Relaxed structures: amorphous SiO2/HfO2 with an oxide layer of 50% Li and 50% Mo

Each slab has the added oxide between SiO2 below and HfO2 above. Learned potentials melted, quenched and relaxed it. DFT then relaxed only its middle, for up to 12 steps.

A slab (Hf24Li4Mo4O110Si24), relaxed in r2SCAN:
166
Lattice="10.5 0 0 0 10.5 0 0 0 29" pbc="T T F"
O 8.124 0.929 5.11
O 9.106 3.44 5.311
O 7.974 6.078 5.254
O 7.489 8.835 5.327
O 5.513 0.102 5.423
O 0.269 1.223 5.382
Si 9.298 1.867 5.748
Si 7.098 10.354 5.772
O 2.879 0.58 5.922
O 4.642 2.486 6.015
Si 8.251 4.642 6.033
O 5.643 7.14 6.047
Si 7.268 7.373 6.008
O 6.774 4.021 6.232
O 1.047 9.253 6.187
Si 1.318 0.357 6.303
Si 4.408 0.924 6.307
O 4.247 4.987 6.269
O 2.831 7.26 6.366
Si 5.257 3.793 6.701
Si 4.265 6.544 6.689
Si 1.547 7.996 7.093
O 7.22 0.104 7.384
O 9.171 1.807 7.368
O 9.016 5.047 7.422
O 0.276 7.023 7.376
O 8.074 7.434 7.441
O 1.049 0.831 7.84
O 4.71 0.629 7.897
Si 9.333 6.546 7.996
O 5.75 8.758 8.2
O 5.366 3.629 8.314
O 4.401 6.579 8.312
Si 6.03 10.327 8.437
Si 10.263 1.562 8.521
O 2.059 8.61 8.501
O 2.837 3.448 8.874
O 0.207 2.987 9.116
Si 5.122 7.691 9.211
Si 4.333 3.633 9.533
O 9.36 6.575 9.622
O 9.66 0.569 9.658
Si 1.553 3.398 9.883
O 6.347 0.074 9.991
Si 2.513 8.741 10.027
O 6.276 7.095 10.152
O 4.096 8.469 10.182
O 4.83 2.477 10.535
O 1.353 4.886 10.461
O 4.306 4.974 10.492
O 2.183 10.206 10.562
O 1.824 7.537 10.838
O 9.624 8.745 11.014
O 1.82 2.33 11.069
Si 9.375 7.155 11.143
Si 9.548 10.371 11.12
Si 1.52 6.106 11.488
Si 6.581 10.443 11.601
Si 1.78 0.806 11.697
Si 6.441 7.332 11.74
O 8.153 0.21 11.842
Si 5.664 2.692 11.938
O 6.978 3.522 11.979
O 7.991 6.843 11.994
O 0.227 0.437 12.058
Si 4.275 5.186 12.104
O 0.002 6.375 12.058
O 6.246 8.91 12.108
O 5.781 1.104 12.414
O 2.761 5.719 12.498
O 5.395 6.325 12.512
O 4.505 3.692 12.79
O 2.701 0.824 12.962
Li 7.839 4.761 12.952
Li 3.008 2.588 13.384
O 1.555 3.522 14.368
Li 2.66 0.088 14.543
O 8.133 5.193 14.897
O 4.014 1.206 15.422
O 1.097 0.755 15.479
O 1.179 6.108 15.609
O 7.181 7.608 15.612
Mo 1.339 4.334 15.848
Mo 7.678 6.134 16.274
O 9.942 9.037 16.339
O 9.12 1.256 16.515
Mo 10.466 0.262 16.66
O 10.47 3.725 16.837
Mo 4.91 1.123 16.876
O 2.745 4.062 16.922
O 5.951 10.203 16.947
O 6.268 5.224 16.988
Hf 0.556 7.503 17.023
O 2.201 8.683 16.969
O 9.349 6.195 17.25
O 5.701 2.634 17.295
O 3.824 0.75 18.342
O 0.86 0.533 18.367
O 7.361 7.457 18.369
O 0.994 5.909 18.543
Hf 9.794 4.381 18.742
O 4.295 5.791 18.715
Hf 5.863 4.32 18.78
Hf 6.386 9.078 18.768
Hf 2.478 9.426 18.784
O 0.565 8.481 18.851
O 4.377 8.668 18.85
O 7.936 10.333 18.861
Hf 2.634 4.617 18.966
O 7.845 4.786 19.017
O 9.31 2.503 19.485
O 3.999 3.284 19.51
O 1.123 3.361 19.504
Li 9.459 9.341 19.497
O 6.306 2.558 19.894
Hf 0.644 1.536 20.15
Hf 7.843 1.279 20.17
Hf 4.468 1.508 20.242
Hf 7.79 6.607 20.179
Hf 0.677 7.036 20.317
Hf 4.349 7.079 20.271
O 2.506 8.106 20.386
O 2.522 0.523 20.549
O 9.338 7.836 20.531
O 6.198 7.972 20.523
O 5.961 0.158 20.605
O 5.963 5.427 20.648
O 9.754 5.369 20.59
O 2.543 5.574 20.736
O 9.651 0.293 20.761
O 0.802 1.39 22.337
O 4.302 1.397 22.334
O 7.802 1.398 22.336
O 0.806 6.64 22.341
O 4.303 6.649 22.339
O 7.802 6.65 22.341
O 0.804 4.115 22.532
O 4.303 4.123 22.535
O 7.806 4.124 22.529
O 0.803 9.364 22.522
O 4.304 9.371 22.536
O 7.802 9.371 22.535
Hf 2.553 5.236 22.824
Hf 6.054 5.24 22.82
Hf 9.556 5.238 22.823
Hf 2.552 10.485 22.816
Hf 6.052 10.488 22.821
Hf 9.554 10.487 22.817
Hf 0.802 2.647 23.922
Hf 4.302 2.65 23.92
Hf 7.803 2.654 23.918
Hf 0.803 7.902 23.921
Hf 4.302 7.9 23.925
Hf 7.802 7.903 23.926
O 2.551 1.355 24.288
O 6.05 1.36 24.291
O 9.552 1.357 24.289
O 6.055 3.8 24.344
O 9.553 3.799 24.349
O 2.555 6.607 24.295
O 6.051 6.609 24.294
O 9.553 6.609 24.294
O 2.548 9.049 24.347
O 9.556 9.052 24.345
O 2.551 3.797 24.352
O 6.053 9.051 24.353

A slab (Hf24Li4Mo4O110Si24), relaxed in r2SCAN:
166
Lattice="10.5 0 0 0 10.5 0 0 0 29" pbc="T T F"
O 4.651 5.591 5.125
O 7.371 4.934 5.152
O 6.246 7.569 5.339
O 1.428 1.684 5.4
O 9.384 2.866 5.394
O 2.756 3.813 5.361
Si 6.162 5.963 5.641
O 9.777 0.232 5.664
O 4.251 1.66 5.826
Si 3.29 5.213 5.943
Si 10.389 1.69 5.968
Si 2.782 2.344 6.048
O 6.855 2.518 6.004
Si 8.045 3.649 5.981
O 2.093 6.323 5.955
O 6.211 10.37 5.965
O 8.3 8.687 6.112
O 0.492 8.458 6.302
Si 6.706 8.83 6.285
Si 5.757 1.38 6.44
Si 9.676 9.382 6.548
Si 1.117 7.121 6.994
O 6.214 5.723 7.247
O 8.59 4.231 7.421
O 3.717 4.89 7.473
O 10.267 6.33 7.48
O 10.495 1.789 7.6
O 2.528 2.356 7.667
O 6.161 8.542 7.782
O 5.701 1.542 8.052
O 9.468 9.701 8.118
Si 9.78 4.975 8.246
O 0.676 4.146 8.284
Si 5.046 5.304 8.279
O 2.06 7.514 8.265
Si 1.121 2.605 8.441
O 5.558 4.047 9.128
O 4.785 6.644 9.142
Si 5.63 8.03 9.223
Si 5.563 2.457 9.351
Si 9.866 9.771 9.678
O 9.354 5.112 9.793
Si 1.624 7.924 9.813
O 0.932 9.398 9.753
O 4.745 9.199 9.919
O 1.336 2.191 9.966
O 4.204 2.034 10.091
O 9.534 0.744 10.313
O 6.802 2.095 10.327
O 6.805 7.715 10.287
O 0.555 6.903 10.407
O 9.058 8.762 10.66
O 2.775 8.009 10.946
Si 10.385 5.565 11.005
O 1.199 4.565 11.152
Si 7.598 8.643 11.337
Si 3.889 9.118 11.311
Si 1.365 2.999 11.37
O 6.929 10.141 11.381
O 3.226 0.075 11.569
Si 3.867 1.55 11.584
Si 6.755 1.211 11.673
Si 9.592 1.178 11.866
O 10.476 2.509 12.104
O 2.736 2.575 12.128
O 5.312 1.504 12.393
O 9.607 5.6 12.374
O 8.128 1.673 12.459
O 4.715 8.765 12.664
O 10.163 10.425 12.698
O 7.507 8.104 12.869
Li 9.055 3.907 12.995
Li 9.546 6.953 13.605
Hf 6.071 8.863 14.084
O 1.351 2.83 14.25
O 5.847 4.715 14.225
Si 0.061 10.074 14.23
O 7.076 10.49 14.407
O 1.623 10.492 14.53
O 10.092 8.607 14.605
O 8.666 3.253 14.808
O 9.949 0.768 15.178
O 5.853 7.277 15.335
Hf 7.993 1.446 15.38
Mo 1.514 1.672 15.443
O 9.82 6.112 15.438
Mo 5.862 5.488 15.715
O 3.241 1.787 15.771
O 4.759 10.084 15.938
O 6.027 2.093 15.992
Hf 9.474 4.378 16.197
O 7.477 5.023 16.495
Hf 9.594 7.863 16.508
O 0.434 2.892 16.554
O 4.53 4.828 16.653
Mo 4.852 1.082 16.834
O 8.114 9.068 16.904
O 8.365 1.446 17.308
O 0.635 8.733 17.329
O 1.399 0.791 17.57
O 9.194 6.613 18.135
O 5.966 0.518 18.239
O 3.872 1.933 18.19
O 9.219 3.868 18.212
Hf 10.213 1.992 18.268
O 2.65 5.796 18.469
O 5.978 6.262 18.464
Hf 7.9 10.183 18.618
Hf 7.587 5.131 18.667
Mo 1.335 9.774 18.734
O 9.839 0.081 18.901
Hf 4.422 5.012 18.872
O 2.866 8.865 18.883
O 6.315 3.633 18.982
O 0.89 2.873 19.6
O 7.877 8.576 19.793
Hf 2.318 7.029 19.937
O 0.615 8.419 19.913
Hf 5.821 1.922 19.979
Hf 2.707 2.099 20.005
Hf 9.402 7.35 20.053
O 1.466 0.356 20.221
O 4.081 3.502 20.222
Li 10.316 4.267 20.243
Li 6.103 7.452 20.194
O 7.508 0.904 20.309
O 4.249 0.787 20.516
O 8.052 5.799 20.463
O 0.653 5.952 20.48
O 4.171 6.264 20.456
O 2.516 1.975 22.119
O 6.011 1.974 22.113
O 9.52 1.977 22.111
O 2.517 7.224 22.115
O 6.014 7.224 22.115
O 9.518 7.227 22.112
O 2.515 4.702 22.308
O 6.012 4.703 22.304
O 9.514 4.705 22.305
O 2.517 9.95 22.306
O 6.013 9.953 22.311
O 9.517 9.957 22.307
Hf 0.768 0.573 22.599
Hf 4.264 0.571 22.604
Hf 7.764 0.57 22.598
Hf 0.764 5.821 22.598
Hf 4.263 5.822 22.6
Hf 7.763 5.822 22.598
Hf 2.514 3.237 23.7
Hf 6.012 3.236 23.694
Hf 9.514 3.235 23.693
Hf 2.515 8.486 23.698
Hf 6.014 8.485 23.699
Hf 9.516 8.488 23.695
O 0.765 1.947 24.07
O 4.266 1.948 24.073
O 7.765 1.946 24.064
O 0.762 4.388 24.124
O 4.264 4.389 24.126
O 7.761 4.386 24.12
O 0.765 7.198 24.067
O 4.264 7.197 24.07
O 7.766 7.197 24.067
O 0.765 9.64 24.124
O 4.263 9.638 24.131
O 7.765 9.638 24.123

A slab (Hf24Li4Mo4O110Si24), relaxed in r2SCAN:
166
Lattice="10.5 0 0 0 10.5 0 0 0 29" pbc="T T F"
O 0.847 8.879 5.081
O 0.932 1.259 5.297
O 0.265 6.257 5.408
O 2.784 7.264 5.424
Si 1.23 7.497 5.852
Si 0.783 10.255 5.933
O 1.045 3.868 6.002
O 5.348 8.243 6.034
O 8.918 4.305 6.071
O 4.71 5.647 6.161
Si 10.377 4.962 6.315
Si 4.135 7.156 6.281
Si 1.398 2.364 6.426
O 9.794 10.191 6.529
O 8.168 1.87 6.652
O 2.973 2.084 6.728
O 4.761 0.127 6.818
O 6.418 3.913 6.849
Si 7.937 3.423 7.025
O 7.31 9.97 7.034
O 2.071 10.156 6.951
Si 5.804 9.42 7.102
Si 8.584 0.428 7.276
Si 3.33 0.616 7.357
Si 5.347 4.935 7.477
O 1.03 7.616 7.481
O 0.608 2.029 7.807
O 3.703 7.353 7.839
O 10.328 5.417 7.877
O 4.253 4.157 8.386
O 5.888 6.121 8.499
O 8.192 3.64 8.599
Si 0.256 6.779 8.646
O 5.713 8.797 8.606
O 9.165 0.664 8.798
Si 4.938 7.411 8.896
O 3.46 0.611 8.965
Si 10.465 1.483 9.205
O 9.504 7.668 9.227
O 2.462 2.845 9.862
Si 3.799 3.774 9.921
O 1.283 6.511 9.884
O 1.062 0.618 10.015
Si 8.907 3.793 10.046
Si 2.55 1.225 10.138
O 9.908 2.557 10.259
O 9.873 5.022 10.495
O 4.564 7.364 10.456
Si 8.794 7.896 10.705
O 4.845 2.844 10.795
O 3.449 5.069 10.843
O 7.673 6.709 10.841
O 7.647 3.947 11.018
Si 0.42 6.031 11.171
O 8.291 9.254 11.304
O 3.241 0.93 11.56
Si 4.414 6.173 11.55
Si 7.343 5.383 11.729
O 10.07 7.37 11.691
O 5.747 5.355 11.903
Si 4.389 1.96 12.099
Li 8.19 0.328 12.363
O 1.069 5.781 12.609
O 5.605 1.129 12.764
O 1.062 2.88 12.906
O 3.949 6.862 12.952
Li 7.607 8.578 13.008
O 8.227 5.372 13.065
O 3.716 2.863 13.265
O 9.159 2.08 13.604
O 4.76 9.283 13.722
Mo 0.145 7.048 13.828
O 6.464 7.262 13.771
Si 5.755 0.053 13.999
Si 4.937 7.696 13.971
O 9.044 7.916 14.088
O 7.276 10.123 14.066
Mo 2.057 3.155 14.215
O 1.364 8.07 14.386
O 2.597 4.83 14.554
Hf 7.908 6.117 14.87
O 10.224 5.945 15.113
O 2.628 1.693 15.344
Mo 9.265 2.283 15.277
O 5.135 0.707 15.389
O 6.136 5.131 15.497
O 4.497 7.288 15.527
Li 8.279 9.217 15.549
O 0.536 3.299 15.551
O 7.542 1.893 15.748
O 8.488 4.167 15.718
O 10.1 0.752 15.831
Hf 4.071 5.3 15.905
Si 4.08 1.736 16.036
O 4.694 3.252 16.085
O 7.379 7.43 16.332
Hf 6.786 3.564 16.602
O 2.472 4.951 17.195
Hf 5.806 7.604 17.445
O 4.046 1.373 17.642
O 6.845 9.666 17.564
O 9.454 2.412 17.721
Hf 0.682 4.015 17.663
O 4.783 5.881 17.745
O 9.565 9.225 17.719
Hf 0.061 0.519 17.873
O 9.976 5.6 17.941
O 4.482 9.2 17.914
O 1.457 2.092 18
O 6.51 1.907 18.132
Li 0.221 7.462 18.178
Mo 5.653 0.279 18.425
O 7.345 4.237 18.44
O 1.993 7.259 18.822
O 1.58 10.149 18.815
O 7.135 7.323 18.981
Hf 3.21 5.634 19.169
Hf 8.317 9.027 19.233
Hf 2.982 2.315 19.313
Hf 8.243 2.391 19.295
Hf 8.534 5.712 19.26
Hf 2.994 8.888 19.322
O 1.767 4.08 19.431
O 9.338 0.538 19.612
O 4.279 3.787 19.702
O 6.703 0.052 19.838
O 4.208 0.423 19.801
O 9.536 7.485 19.816
O 9.438 3.895 19.875
O 4.325 7.33 19.853
O 3.095 2.141 21.423
O 8.342 2.139 21.419
O 3.09 5.632 21.425
O 8.339 5.632 21.427
O 3.094 9.131 21.426
O 8.342 9.129 21.425
O 0.368 2.135 21.619
O 5.619 2.134 21.615
O 0.365 5.634 21.628
O 5.617 5.633 21.622
O 0.368 9.132 21.622
O 5.618 9.133 21.619
Hf 4.506 0.384 21.909
Hf 9.756 0.384 21.906
Hf 4.502 3.883 21.907
Hf 9.753 3.883 21.912
Hf 4.503 7.381 21.909
Hf 9.753 7.383 21.915
Hf 1.84 2.134 23.007
Hf 7.09 2.134 23.003
Hf 1.839 5.632 23.012
Hf 7.088 5.632 23.01
Hf 1.839 9.132 23.01
Hf 7.088 9.132 23.008
O 0.693 0.384 23.433
O 3.133 0.386 23.378
O 5.943 0.385 23.433
O 8.382 0.386 23.373
O 0.69 3.882 23.439
O 3.131 3.883 23.381
O 5.94 3.882 23.433
O 8.382 3.882 23.383
O 0.69 7.385 23.442
O 3.13 7.382 23.38
O 5.94 7.384 23.435
O 8.38 7.383 23.385
